Relaxed structures from a DFT study of the reaction Al-O + HF → Al-F + H-O of one molecule with one Al-O bond in amorphous Al2SiO5

They can include metastable forms, forms that only their symmetry keeps from distorting, and reference structures, such as a clean host or a free molecule. Many lattices were held, and may come from another functional. Learned potentials proposed many of the starting structures, and made any amorphous part.

A cell of the film after the reaction (28 Al, 1 F, 1 H, 70 O and 14 Si atoms), relaxed in r2SCAN+rVV10:
114
Lattice="11.0831 -0.0884 0.2983 -0.0924 10.9986 0.2826 0.3009 0.2823 11.0026" pbc="T T T"
Si 1.613 8.466 0.716
O 2.976 7.58 0.824
O 4.674 0.046 0.931
O 0.127 1.483 0.954
Si 4.102 6.413 1.001
O 0.32 7.632 1.141
Al 6.752 7.729 1.305
Al 9.548 1.314 1.414
Al 1.711 1.805 1.411
O 8.833 10.682 1.386
O 1.789 9.771 1.632
O 9.486 4.889 1.732
Al 9.859 6.819 1.845
O 5.399 6.878 1.82
O 7.132 3.227 1.881
O 8.4 7.878 1.929
O 3.416 5.318 1.974
O 6.457 9.357 2.102
O 1.806 3.429 2.288
O 4.463 2.801 2.359
Al 8.196 9.548 2.507
Si 5.277 10.444 2.558
Si 3.366 3.888 2.678
Al 8.544 3.862 2.843
O 6.228 0.628 2.944
Al 6.025 2.333 2.928
O 2.052 0.822 2.977
O 9.183 2.124 2.989
Al 2.407 9.908 3.26
H 2.076 6.005 3.372
O 4.128 9.757 3.388
O 9.948 6.649 3.596
Al 0.804 4.06 3.672
O 1.248 5.761 3.827
F 1.901 8.09 3.759
O 7.741 5.067 3.852
O 8.6 10.02 4.098
O 10.074 4.044 4.315
O 3.262 4.101 4.277
Al 0.261 7.278 4.255
O 0.707 2.477 4.402
Si 1.408 0.868 4.547
Al 10.011 2.141 4.58
O 6.561 2.836 4.573
O 10.763 0.366 4.823
Al 9.184 5.6 4.9
O 10.854 8.82 4.865
O 1.988 10.276 5.016
O 5.318 6.04 5.142
Si 9.828 9.944 5.099
Al 6.626 4.659 5.192
Al 3.965 4.883 5.63
Al 7.083 1.67 5.816
O 4.007 8.226 5.812
O 6.713 8.314 5.788
O 8.873 1.962 5.931
O 10.409 6.417 5.955
O 1.887 1.284 6.091
Si 5.348 7.424 6.109
O 6.659 10.987 6.073
Al 2.561 9.056 6.195
O 7.944 5.194 6.262
O 5.265 3.963 6.391
Si 7.296 9.621 6.564
O 9.037 9.813 6.592
O 2.71 5.291 6.668
O 1.208 8.093 6.88
Si 1.118 1.253 7.494
O 6.822 2.275 7.469
O 5.41 6.91 7.636
Al 10.674 7.001 7.576
Al 9.098 2.243 7.686
O 2.737 9.855 7.788
O 11.051 2.344 7.89
Si 5.714 3.432 7.897
O 0.464 5.665 7.984
O 0.25 10.801 7.969
Al 8.058 5.205 8.061
Si 2.106 5.515 8.113
O 7.271 9.382 8.148
O 9.263 3.893 8.232
O 8.936 6.683 8.421
Al 1.129 9.177 8.382
Al 9.597 10.145 8.43
O 8.978 0.754 8.577
O 4.314 3.054 8.614
O 6.53 4.582 8.623
O 2.126 1.469 8.72
O 10.507 8.43 8.714
Al 10.995 3.923 8.838
O 1.954 4.015 8.881
O 2.803 6.699 8.9
Al 4.518 7.019 9.128
Al 3.493 10.003 9.348
O 4.454 0.45 9.42
Si 2.93 2.726 9.398
O 4.781 8.791 9.521
Al 6.475 9.275 9.659
Al 9.029 7.867 9.828
O 1.927 9.301 10.088
O 9.103 9.68 10.093
Al 8.625 0.305 10.366
Si 5.54 0.861 10.524
O 6.118 2.348 10.541
O 10.769 4.218 10.516
O 7.286 7.986 10.547
O 6.755 10.85 10.486
O 8.154 4.78 10.624
O 4.836 6.13 10.569
O 8.799 2.043 10.994
O 2.98 2.501 10.976
O 9.834 6.789 10.98
Al 7.48 3.249 11.12
Si 9.638 5.159 11.094

A cell of the film after the gas was taken out (28 Al, 70 O and 14 Si atoms), relaxed in r2SCAN+rVV10:
112
Lattice="11.0831 -0.0884 0.2983 -0.0924 10.9986 0.2826 0.3009 0.2823 11.0026" pbc="T T T"
O 2.694 7.183 0.774
Si 1.574 8.351 0.785
Si 4.07 6.334 0.939
O 4.717 0.033 0.97
O 0.1 1.487 0.955
O 0.158 7.777 1.231
Al 6.681 7.777 1.247
O 8.884 10.668 1.346
Al 9.515 1.319 1.419
Al 1.637 1.976 1.4
O 9.437 4.875 1.736
O 5.186 7.184 1.708
O 8.339 7.811 1.845
O 2.027 9.535 1.772
O 7.066 3.28 1.878
O 3.861 5.074 1.908
Al 9.792 6.773 1.879
O 6.544 9.389 2.08
O 1.786 3.55 2.28
Al 8.294 9.48 2.436
O 4.372 2.598 2.598
Si 5.44 10.505 2.563
Si 3.371 3.826 2.718
O 6.464 0.677 2.843
O 2.059 0.926 2.933
Al 8.497 3.868 2.853
O 9.166 2.15 2.988
Al 6.035 2.332 2.953
Al 2.657 10.234 3.2
O 4.318 9.945 3.524
O 9.749 6.636 3.641
Al 0.964 4.227 3.843
O 7.652 5.026 3.877
O 1.236 5.921 3.991
O 8.775 9.835 4.029
O 3.081 4.102 4.298
Al 0.061 7.111 4.323
O 0.723 2.509 4.397
O 10.06 4.071 4.387
O 0.041 8.84 4.434
Si 1.402 0.901 4.526
Al 10.028 2.222 4.564
O 6.554 2.802 4.599
O 10.82 0.319 4.775
O 2.077 10.29 4.93
Al 9.056 5.547 4.953
Si 10.007 9.824 5.024
O 5.251 6.042 5.104
Al 6.539 4.615 5.214
Al 3.87 4.931 5.592
O 6.704 8.278 5.744
Al 7.115 1.629 5.811
O 3.955 8.232 5.784
O 8.905 1.951 5.935
O 10.173 6.485 6.033
O 6.809 10.932 5.957
O 1.868 1.228 6.094
Si 5.31 7.429 6.064
Al 2.525 9.083 6.213
O 7.845 5.133 6.301
O 5.161 3.976 6.357
Si 7.401 9.556 6.469
O 9.16 9.675 6.507
O 2.661 5.295 6.688
O 1.151 8.127 6.89
O 6.662 2.185 7.414
Si 1.11 1.213 7.505
O 5.39 6.93 7.594
Al 10.594 6.998 7.629
Al 9.211 2.221 7.664
Si 5.638 3.392 7.842
O 2.703 9.847 7.83
O 11.075 2.34 7.881
O 0.427 5.68 8
O 0.221 10.777 7.998
Al 8.015 5.159 8.101
Si 2.073 5.538 8.126
O 7.377 9.4 8.081
O 9.264 3.869 8.229
Al 1.101 9.152 8.431
Al 9.546 10.1 8.416
O 8.884 6.652 8.469
O 8.979 0.748 8.556
O 4.252 3.041 8.595
O 6.483 4.502 8.602
O 2.089 1.467 8.744
O 10.482 8.403 8.774
Al 10.994 3.925 8.852
O 1.911 4.032 8.89
O 2.784 6.73 8.888
Al 4.511 7.037 9.088
Si 2.889 2.739 9.399
Al 3.462 9.988 9.396
O 4.379 0.45 9.49
O 4.791 8.811 9.488
Al 6.503 9.286 9.579
Al 9.008 7.843 9.868
O 9.052 9.671 10.092
O 1.916 9.274 10.167
Al 8.611 0.31 10.352
O 6.731 10.862 10.433
Si 5.518 0.856 10.535
O 10.739 4.173 10.533
O 4.882 6.136 10.5
O 7.253 7.979 10.497
O 6.06 2.353 10.568
O 8.133 4.77 10.594
O 8.74 2.038 11.013
O 2.943 2.563 10.982
O 9.854 6.753 10.978
Al 7.427 3.256 11.12
Si 9.615 5.136 11.093

A cell of the film after the reaction (28 Al, 1 F, 1 H, 70 O and 14 Si atoms), relaxed in r2SCAN+rVV10:
114
Lattice="11.0831 -0.0884 0.2983 -0.0924 10.9986 0.2826 0.3009 0.2823 11.0026" pbc="T T T"
Si 1.667 8.388 0.729
O 3.005 7.479 0.791
O 0.117 1.467 0.973
Si 4.17 6.347 0.954
O 0.338 7.604 1.116
O 4.59 10.93 1.243
Al 6.786 7.669 1.334
Al 9.535 1.286 1.437
Al 1.676 1.922 1.399
O 8.859 10.642 1.402
O 3.57 5.109 1.748
O 1.871 9.628 1.734
O 9.486 4.818 1.765
O 5.398 6.878 1.848
O 7.087 3.229 1.923
Al 9.915 6.749 1.893
O 8.44 7.805 1.942
O 6.523 9.304 2.157
O 1.782 3.463 2.336
O 4.375 2.629 2.371
Al 8.286 9.47 2.515
Si 5.384 10.42 2.563
Si 3.38 3.849 2.673
O 6.288 0.622 2.939
O 2.068 0.905 2.95
Al 8.514 3.836 2.903
O 9.136 2.06 3
Al 5.975 2.322 2.952
Al 2.519 10.163 3.214
O 4.222 9.766 3.478
O 9.997 6.591 3.638
Al 0.712 4.103 3.684
O 7.684 5.095 3.853
O 1.246 5.63 4.08
O 8.683 9.899 4.117
O 3.498 4.082 4.246
O 9.938 3.979 4.324
O 0.656 2.474 4.394
Al 0.352 7.087 4.394
Si 1.39 0.904 4.537
Al 9.969 2.097 4.579
O 6.556 2.811 4.594
F 2.139 7.873 4.569
H 4.386 9.033 4.749
O 10.793 0.308 4.8
O 11 8.731 4.789
Al 9.143 5.6 4.917
O 2.039 10.323 4.955
O 5.307 6.139 5.116
Si 9.947 9.829 5.078
Al 6.589 4.648 5.19
Al 3.934 4.984 5.595
O 4.262 8.569 5.68
Al 7.082 1.642 5.838
O 6.866 8.269 5.793
O 8.877 1.906 5.969
O 10.272 6.453 6.035
O 1.877 1.276 6.084
Si 5.465 7.469 6.077
Al 2.432 8.92 6.054
O 6.75 10.935 6.05
O 7.899 5.172 6.277
O 5.24 4.061 6.386
Si 7.428 9.598 6.565
O 9.155 9.737 6.595
O 2.752 5.392 6.71
O 1.165 8.026 6.954
O 6.697 2.234 7.447
Si 1.138 1.213 7.5
O 5.267 7.022 7.581
Al 10.621 6.973 7.643
Al 9.199 2.196 7.695
O 2.757 9.727 7.722
O 11.076 2.306 7.913
Si 5.681 3.455 7.863
O 0.449 5.645 8.007
O 0.286 10.758 7.996
Al 8.068 5.162 8.072
Si 2.093 5.529 8.136
O 9.28 3.854 8.232
O 7.346 9.366 8.152
Al 1.159 9.115 8.415
O 8.916 6.649 8.484
Al 9.628 10.098 8.474
O 9 0.722 8.594
O 4.301 3.078 8.614
O 6.526 4.571 8.615
O 2.159 1.442 8.708
O 10.513 8.397 8.795
Al 11.012 3.902 8.857
O 1.938 3.998 8.853
O 2.766 6.689 8.986
Al 4.478 7.072 9.13
Al 3.507 10.006 9.285
Si 2.928 2.726 9.385
O 4.429 0.452 9.451
O 4.813 8.826 9.505
Al 6.52 9.257 9.662
Al 9.046 7.831 9.894
O 1.977 9.301 10.112
O 9.099 9.658 10.133
Al 8.625 0.283 10.389
O 10.765 4.16 10.536
O 4.978 6.189 10.501
O 6.754 10.835 10.497
Si 5.526 0.824 10.553
O 6.079 2.314 10.624
O 8.152 4.729 10.645
O 7.303 7.972 10.579
O 8.767 2.008 11.032
O 2.948 2.531 10.964
O 9.848 6.725 11.018
Si 9.634 5.1 11.127
Al 7.45 3.221 11.168

A cell of the film with the gas or its products, at a minimum along the reaction's path (28 Al, 1 F, 1 H, 70 O and 14 Si atoms), relaxed in r2SCAN+rVV10:
114
Lattice="11.0831 -0.0884 0.2983 -0.0924 10.9986 0.2826 0.3009 0.2823 11.0026" pbc="T T T"
Si 1.625 8.456 0.726
O 2.934 7.5 0.75
O 4.753 0.025 0.916
O 0.142 1.508 0.966
Si 4.133 6.419 0.962
O 0.302 7.696 1.195
Al 6.768 7.756 1.256
O 8.904 10.689 1.347
Al 9.56 1.332 1.402
Al 1.697 1.948 1.406
O 1.89 9.755 1.638
O 9.489 4.868 1.729
O 5.341 7.063 1.808
O 8.428 7.836 1.845
O 7.128 3.256 1.869
O 3.618 5.222 1.877
Al 9.88 6.778 1.857
O 6.578 9.386 2.076
O 1.792 3.521 2.311
O 4.424 2.727 2.414
Al 8.333 9.498 2.436
Si 5.433 10.482 2.517
Si 3.379 3.897 2.69
O 6.354 0.668 2.901
Al 6.03 2.358 2.923
Al 8.545 3.861 2.86
O 2.117 0.924 2.951
O 9.179 2.111 2.981
Al 2.552 10.147 3.179
O 4.274 9.816 3.384
O 9.835 6.621 3.617
F 2.742 8.043 3.619
H 3.687 8.327 3.628
Al 0.853 4.179 3.772
O 7.676 5.045 3.855
O 8.819 9.842 4.028
O 1.24 5.808 4.064
O 10.024 4.036 4.333
O 3.28 4.082 4.285
Al 0.14 7.088 4.325
O 0.72 2.504 4.405
O 0.097 8.83 4.386
Si 1.456 0.916 4.533
Al 10.034 2.157 4.553
O 6.568 2.806 4.581
O 10.87 0.309 4.768
Al 9.082 5.568 4.927
O 2.118 10.314 4.948
Si 10.066 9.812 5.007
O 5.307 6.079 5.126
Al 6.577 4.62 5.202
Al 3.934 4.947 5.596
Al 7.127 1.624 5.798
O 6.818 8.252 5.773
O 8.922 1.938 5.93
O 4.111 8.323 5.855
O 10.196 6.505 6.016
O 6.856 10.917 5.965
O 1.927 1.272 6.089
Si 5.414 7.432 6.117
Al 2.598 9.087 6.193
O 7.889 5.138 6.285
O 5.225 4.003 6.372
Si 7.485 9.556 6.472
O 9.232 9.672 6.492
O 2.741 5.35 6.692
O 1.218 8.127 6.859
O 6.681 2.172 7.405
Si 1.157 1.23 7.493
O 5.482 6.914 7.638
Al 10.634 6.998 7.613
Al 9.253 2.225 7.653
Si 5.684 3.396 7.847
O 2.745 9.88 7.79
O 11.115 2.349 7.868
O 0.48 5.691 7.978
O 0.262 10.793 7.961
Al 8.061 5.166 8.086
Si 2.127 5.553 8.123
O 7.484 9.407 8.091
O 9.309 3.878 8.209
Al 1.145 9.178 8.382
Al 9.59 10.106 8.407
O 9.024 0.753 8.546
O 8.933 6.654 8.467
O 4.292 3.063 8.597
O 6.549 4.485 8.615
O 2.129 1.475 8.739
O 10.53 8.413 8.739
Al 11.04 3.936 8.832
O 1.953 4.039 8.869
O 2.837 6.727 8.918
Al 4.561 7.054 9.106
Al 3.512 10.013 9.348
O 4.44 0.47 9.438
Si 2.927 2.749 9.395
O 4.848 8.838 9.44
Al 6.559 9.294 9.566
Al 9.066 7.856 9.857
O 1.941 9.31 10.095
O 9.136 9.683 10.1
Al 8.666 0.319 10.339
O 6.789 10.869 10.412
Si 5.572 0.865 10.495
O 6.119 2.356 10.546
O 10.787 4.19 10.512
O 4.954 6.195 10.537
O 7.309 8 10.503
O 8.179 4.785 10.596
O 8.8 2.051 10.986
O 2.976 2.571 10.975
O 9.902 6.763 10.975
Al 7.481 3.264 11.105
Si 9.662 5.142 11.087

A cell of the film after the reaction (28 Al, 1 F, 1 H, 70 O and 14 Si atoms), relaxed in r2SCAN+rVV10:
114
Lattice="11.0831 -0.0884 0.2983 -0.0924 10.9986 0.2826 0.3009 0.2823 11.0026" pbc="T T T"
Si 1.649 8.433 0.662
O 2.96 7.484 0.757
O 0.143 1.466 0.925
Si 4.142 6.372 0.93
O 0.31 7.683 1.075
O 4.616 10.951 1.217
Al 6.787 7.688 1.294
Al 9.567 1.286 1.413
Al 1.707 1.859 1.401
O 8.867 10.643 1.373
O 1.892 9.754 1.545
O 9.502 4.841 1.719
O 3.58 5.14 1.765
Al 9.914 6.773 1.828
O 5.37 6.944 1.799
O 7.134 3.211 1.905
O 8.433 7.816 1.919
O 6.527 9.323 2.155
O 4.42 2.652 2.336
O 1.811 3.439 2.325
Al 8.297 9.48 2.499
Si 5.387 10.439 2.527
Si 3.403 3.846 2.645
O 2.036 0.796 2.934
Al 6.005 2.334 2.943
Al 8.565 3.844 2.87
O 6.239 0.617 2.984
O 9.187 2.074 2.982
Al 2.307 9.894 3.215
O 4.167 9.72 3.384
O 10.036 6.601 3.564
Al 0.812 4.137 3.723
F 2.038 8.131 3.69
O 7.734 5.101 3.82
O 1.309 5.689 4.146
O 8.691 9.947 4.091
O 3.476 4.054 4.23
H 4.336 9.171 4.235
O 10.015 4.008 4.297
Al 0.372 7.157 4.266
O 0.716 2.485 4.391
Si 1.434 0.895 4.527
Al 10.028 2.132 4.563
O 6.593 2.834 4.571
O 10.817 0.334 4.822
O 10.992 8.781 4.768
Al 9.193 5.616 4.873
O 2.068 10.303 4.989
O 5.336 6.115 5.089
Si 9.939 9.874 5.074
Al 6.63 4.675 5.164
Al 3.971 4.958 5.564
O 4.145 8.441 5.579
O 6.795 8.322 5.743
Al 7.117 1.677 5.826
O 8.911 1.942 5.94
O 10.297 6.522 5.958
Si 5.397 7.488 6.027
O 6.754 10.977 6.039
O 1.94 1.29 6.068
O 7.951 5.185 6.238
Al 2.595 9.064 6.156
O 5.278 4.046 6.359
Si 7.394 9.616 6.54
O 9.135 9.757 6.576
O 2.811 5.357 6.701
O 1.27 8.083 6.836
O 6.755 2.264 7.446
Si 1.182 1.243 7.475
O 5.295 7.043 7.555
Al 10.668 6.992 7.566
Al 9.224 2.222 7.668
Si 5.715 3.476 7.85
O 2.816 9.824 7.751
O 11.112 2.331 7.877
O 0.49 5.666 7.938
O 0.325 10.784 7.95
Al 8.099 5.185 8.029
Si 2.133 5.54 8.107
O 7.315 9.373 8.121
O 9.312 3.879 8.204
O 8.956 6.67 8.431
Al 1.197 9.139 8.355
Al 9.674 10.126 8.42
O 9.037 0.739 8.56
O 4.337 3.1 8.612
O 6.553 4.611 8.58
O 2.185 1.473 8.698
O 10.572 8.409 8.709
Al 11.046 3.928 8.817
O 1.969 4.027 8.854
O 2.777 6.733 8.934
Al 4.498 7.083 9.096
Al 3.526 10.033 9.33
O 4.467 0.478 9.437
Si 2.959 2.75 9.386
O 4.818 8.834 9.52
Al 6.523 9.268 9.638
Al 9.072 7.846 9.831
O 1.974 9.302 10.045
O 9.146 9.664 10.07
Al 8.664 0.287 10.35
Si 5.566 0.844 10.532
O 10.791 4.196 10.492
O 4.951 6.192 10.483
O 7.331 7.991 10.543
O 6.788 10.843 10.479
O 6.118 2.33 10.604
O 8.169 4.739 10.617
O 8.806 2.012 11.001
O 2.978 2.532 10.963
O 9.859 6.747 10.97
Al 7.493 3.225 11.148
Si 9.652 5.118 11.085

A cell of the film after the reaction (28 Al, 1 F, 1 H, 70 O and 14 Si atoms), relaxed in r2SCAN+rVV10:
114
Lattice="11.0831 -0.0884 0.2983 -0.0924 10.9986 0.2826 0.3009 0.2823 11.0026" pbc="T T T"
O 3.041 7.505 0.831
Si 1.699 8.413 0.819
Si 4.179 6.339 0.936
O 0.141 1.325 1.1
O 0.365 7.613 1.182
O 4.605 10.758 1.213
Al 6.787 7.657 1.277
O 8.751 10.668 1.42
Al 1.655 1.949 1.474
Al 9.586 1.16 1.714
O 9.547 4.817 1.721
O 7.2 3.182 1.811
O 3.558 5.131 1.769
O 5.449 6.798 1.8
O 8.466 7.799 1.814
Al 9.929 6.743 1.851
O 1.899 9.624 1.859
O 6.531 9.227 2.202
O 1.724 3.519 2.343
O 4.405 2.723 2.527
Al 8.28 9.411 2.504
Si 5.408 10.381 2.582
Si 3.327 3.878 2.682
O 6.377 0.629 2.785
Al 8.544 3.829 2.842
Al 6.054 2.323 2.85
O 2.111 0.979 3.041
O 9.204 2.111 3.16
Al 2.619 10.254 3.28
O 9.827 6.65 3.611
O 4.272 9.871 3.553
O 7.69 5.037 3.795
Al 0.961 4.245 3.895
O 8.874 9.887 4.023
O 1.272 5.933 4.058
O 3.105 4.16 4.269
Al 0.108 7.142 4.337
O 10.08 4.106 4.43
O 0.107 8.873 4.416
O 0.732 2.556 4.526
O 6.574 2.81 4.52
Si 1.435 0.957 4.63
Al 10.028 2.282 4.759
O 10.858 0.352 4.886
Al 9.071 5.593 4.909
O 2.1 10.342 5.019
Al 6.534 4.645 5.119
O 5.269 6.108 5.054
Si 10.078 9.849 5.061
Al 3.867 5.025 5.551
O 6.767 8.306 5.749
Al 7.095 1.651 5.784
O 4.005 8.268 5.795
O 6.911 10.938 5.916
O 10.179 6.545 6.021
O 8.857 2.022 6.088
Si 5.364 7.465 6.051
O 1.908 1.283 6.19
O 7.811 5.251 6.196
Al 2.584 9.115 6.247
O 5.138 4.039 6.286
Si 7.467 9.576 6.492
O 9.23 9.649 6.53
O 2.703 5.36 6.71
O 1.197 8.167 6.891
O 6.422 2.126 7.308
Si 1.125 1.256 7.591
O 5.437 6.962 7.579
Al 10.632 7.051 7.612
Si 5.599 3.445 7.77
Al 9.066 2.304 7.88
O 2.785 9.847 7.864
O 11.059 2.343 7.99
O 9.398 4.071 7.995
Al 8.041 5.248 7.969
O 0.484 5.779 8.037
O 7.434 9.435 8.104
O 0.315 10.777 8.063
Si 2.128 5.618 8.152
O 8.897 6.728 8.438
O 6.519 4.548 8.468
Al 1.191 9.156 8.469
Al 9.657 10.08 8.452
O 9.113 0.688 8.614
O 4.281 3.166 8.677
Al 11.036 4.007 8.738
O 2.134 1.531 8.803
O 10.567 8.405 8.81
O 1.93 4.114 8.921
O 2.833 6.817 8.912
Al 4.576 7.092 9.078
F 7.9 2.614 9.275
Al 3.547 10.026 9.417
O 4.457 0.499 9.49
Si 2.909 2.817 9.451
O 4.88 8.852 9.489
Al 6.585 9.307 9.609
Al 9.066 7.828 9.879
O 9.139 9.631 10.144
O 2.002 9.332 10.206
Al 8.71 0.255 10.371
O 10.633 4.038 10.442
O 4.936 6.167 10.472
O 7.309 7.98 10.523
O 6.822 10.886 10.474
Si 5.553 0.799 10.612
O 8.13 4.824 10.638
H 9.794 2.7 10.745
O 6.032 2.274 10.919
O 2.908 2.616 11.036
Al 7.471 3.234 10.982
O 9.947 6.713 10.953
Si 9.628 5.121 11.089
O 9.103 2.096 11.174

A cell of the film with the gas or its products, at a minimum along the reaction's path (28 Al, 1 F, 1 H, 70 O and 14 Si atoms), relaxed in r2SCAN+rVV10:
114
Lattice="10.8917 -0.079 0.1171 -0.082 11.3773 -0.0126 0.1169 -0.006 10.499" pbc="T T T"
Al 3.119 8.35 0.024
Al 9.287 3.28 0.137
Si 8.033 9.735 0.202
O 0.723 11.323 0.307
O 1.985 5.989 0.449
O 6.203 6.33 0.429
O 8.583 8.148 0.522
Al 10.708 7.823 0.591
O 1.493 8.778 0.566
O 5.707 0.418 0.842
O 10.672 2.489 0.788
Al 3.627 2.284 1.008
Si 0.845 10.144 1.344
O 8.554 4.122 1.446
O 3.994 7.574 1.363
O 1.971 2.289 1.464
O 10.275 9.324 1.632
O 7.569 10.381 1.662
Al 2.939 6.195 1.849
Si 6.839 0.409 1.989
O 7.6 1.826 1.964
Al 5.484 6.682 2.033
O 10.266 6.827 2.031
Si 0.585 2.822 2.086
O 4.351 5.195 2.12
Al 8.938 8.037 2.379
O 4.344 2.325 2.636
O 0.689 4.339 2.563
O 1.759 10.319 2.631
Si 7.779 3.386 2.654
O 7.056 7.503 2.721
O 6.426 4.185 2.984
Al 0.376 5.958 3.048
O 10.89 1.683 3.23
O 2.072 6.629 3.294
O 6.146 0.292 3.459
Al 4.735 3.961 3.454
O 5.014 6.914 3.932
O 8.606 3.148 4.011
O 9.073 8.691 3.953
Al 4.62 1.239 4.059
Si 6.393 7.717 4.235
Al 9.582 1.775 4.303
Al 2.216 10.084 4.254
O 5.985 9.284 4.509
O 8.603 0.345 4.629
O 3.645 11.167 4.575
O 3.497 4.827 4.695
O 10.561 6.023 4.704
Al 3.225 6.753 4.815
Al 7.048 10.763 4.766
O 2.31 2.189 4.909
O 5.109 2.739 4.932
O 3.215 8.727 4.976
O 0.819 10.282 5.29
O 7.437 7.326 5.414
Si 8.735 8.36 5.478
Al 4.577 9.936 5.545
O 10.503 1.379 5.815
Al 2.779 3.658 5.799
O 5.934 -0.039 5.972
Si 1.19 1.771 6.02
Si 0.088 6.717 5.989
O 8.162 9.787 6.04
O 1.691 7.022 6.093
Al 9.295 11.243 6.214
O 9.987 7.92 6.376
Al 5.48 3.504 6.461
O 4.043 6.789 6.579
O 1.189 3.295 6.718
O 6.041 5.122 6.683
Si 0.977 10.529 6.9
O 1.815 0.619 6.973
Al 2.891 8.155 7.143
O 3.86 3.469 7.209
O 4.433 9.254 7.167
O 10.571 5.596 7.26
Al 6.595 0.634 7.442
O 6.524 2.439 7.425
O 8.34 0.635 7.459
O 8.55 4.025 7.543
Si 5.21 6.191 7.542
O 1.77 9.398 7.642
O 10.352 10.728 7.563
Si 9.389 5.237 8.27
O 5.999 7.423 8.327
Si 7.582 3.153 8.516
Al 0.735 3.455 8.468
O 1.901 5.048 8.503
Al 5.507 9.224 8.589
O 5.721 11.052 8.621
Al 9.565 0.638 8.808
O 0.092 1.745 8.796
O 8.511 6.419 8.841
Al 3.389 3.972 8.908
O 4.597 5.386 8.862
O 2.842 7.475 8.969
O 2.13 2.842 9.355
O 10.23 4.312 9.397
Si 1.691 6.354 9.421
O 8.512 2.181 9.484
O 6.967 4.191 9.547
O 0.246 7.05 9.495
F 5.947 1.93 9.666
Al 7.317 7.252 9.745
O 6.953 9.061 9.767
O 4.311 9.545 9.941
O 8.98 10.802 9.931
Al 4.634 11.266 10.019
Al 1.379 1.518 10.273
Al 5.571 4.832 10.295
O 3.423 0.919 10.409
H 6.13 1.375 10.529
O 4.293 3.636 10.502

A cell of the film with the gas or its products, at a minimum along the reaction's path (28 Al, 1 F, 1 H, 70 O and 14 Si atoms), relaxed in r2SCAN+rVV10:
114
Lattice="10.8917 -0.079 0.1171 -0.082 11.3773 -0.0126 0.1169 -0.006 10.499" pbc="T T T"
Al 9.35 3.3 0.164
H 6.628 1.994 0.337
O 0.716 11.294 0.26
O 6.223 6.303 0.415
O 1.846 6.22 0.461
Al 0.248 7.693 0.611
O 8.253 8.284 0.623
O 1.699 8.835 0.605
O 10.662 2.451 0.855
Al 3.742 2.046 1.027
O 4.906 0.502 1.196
O 4.051 7.566 1.341
Si 0.86 10.126 1.3
O 7.07 10.585 1.259
O 2.033 2.045 1.422
O 8.465 4.067 1.42
O 10.383 9.117 1.522
O 7.046 1.954 1.664
Al 2.936 6.238 1.82
Si 6.361 0.459 1.95
Si 0.72 2.756 2.044
Al 5.51 6.648 2.021
O 10.283 6.691 2.018
O 4.318 5.201 2.072
Al 8.971 7.975 2.256
O 0.939 4.306 2.428
Si 7.603 3.341 2.566
O 7.028 7.408 2.738
O 1.637 10.362 2.674
O 4.146 2.454 2.772
O 6.372 4.256 3.038
Al 0.43 5.839 3.041
O 0.159 1.861 3.232
O 2.059 6.67 3.259
O 6.228 0.305 3.509
Al 4.67 4.038 3.486
O 8.458 2.854 3.821
O 9.046 8.647 3.842
O 4.973 6.89 3.952
Si 6.37 7.684 4.228
Al 4.003 1.508 4.278
Al 9.633 1.702 4.273
Al 2.168 10.06 4.266
O 5.996 9.265 4.473
O 8.733 0.241 4.612
O 3.575 11.185 4.606
O 3.42 4.87 4.714
O 10.653 5.778 4.721
Al 7.089 10.772 4.705
Al 3.212 6.767 4.803
O 2.411 2.188 5.015
O 4.995 2.813 5.04
O 3.207 8.734 4.981
O 0.788 10.286 5.322
O 7.439 7.297 5.39
Si 8.739 8.327 5.384
Al 4.625 9.984 5.494
O 10.531 1.395 5.842
Al 2.808 3.74 5.905
Si 0.115 6.639 5.948
O 8.213 9.735 6.01
O 5.931 11.279 5.971
Si 1.194 1.779 6.093
O 1.703 7.003 6.056
O 10.02 7.848 6.216
Al 9.342 11.171 6.222
Al 5.47 3.479 6.574
O 4.039 6.769 6.6
O 1.216 3.316 6.739
O 6.014 5.097 6.79
Si 1.004 10.519 6.927
O 1.855 0.609 6.987
Al 2.949 8.188 7.083
O 4.466 9.277 7.108
O 3.846 3.448 7.32
O 10.585 5.614 7.298
Al 6.663 0.611 7.42
O 8.403 0.616 7.46
O 6.535 2.408 7.513
O 8.566 4.063 7.557
Si 5.164 6.178 7.619
O 1.817 9.39 7.635
O 10.393 10.717 7.605
Si 9.389 5.282 8.303
O 5.927 7.413 8.379
Si 7.642 3.149 8.528
Al 0.733 3.533 8.497
O 1.944 5.118 8.466
Al 5.544 9.284 8.507
O 5.7 11.134 8.602
Al 9.639 0.639 8.823
O 0.182 1.761 8.759
O 8.503 6.439 8.889
O 2.932 7.519 8.944
Al 3.402 3.947 9.018
O 4.567 5.366 8.962
Si 1.724 6.45 9.322
O 10.245 4.37 9.437
O 0.295 7.179 9.438
O 7.114 9.14 9.387
O 8.631 2.212 9.462
O 2.022 3.056 9.554
O 6.961 4.113 9.577
Al 7.303 7.319 9.75
O 4.445 9.583 9.933
Al 4.685 -0.026 9.979
O 3.318 0.991 10.006
F 6.267 1.691 9.973
O 9.069 10.857 10.007
Al 1.502 1.453 10.175
Al 5.59 4.781 10.346
O 4.399 3.475 10.53
Al 3.386 8.375 10.489
Si 8.032 9.828 10.57
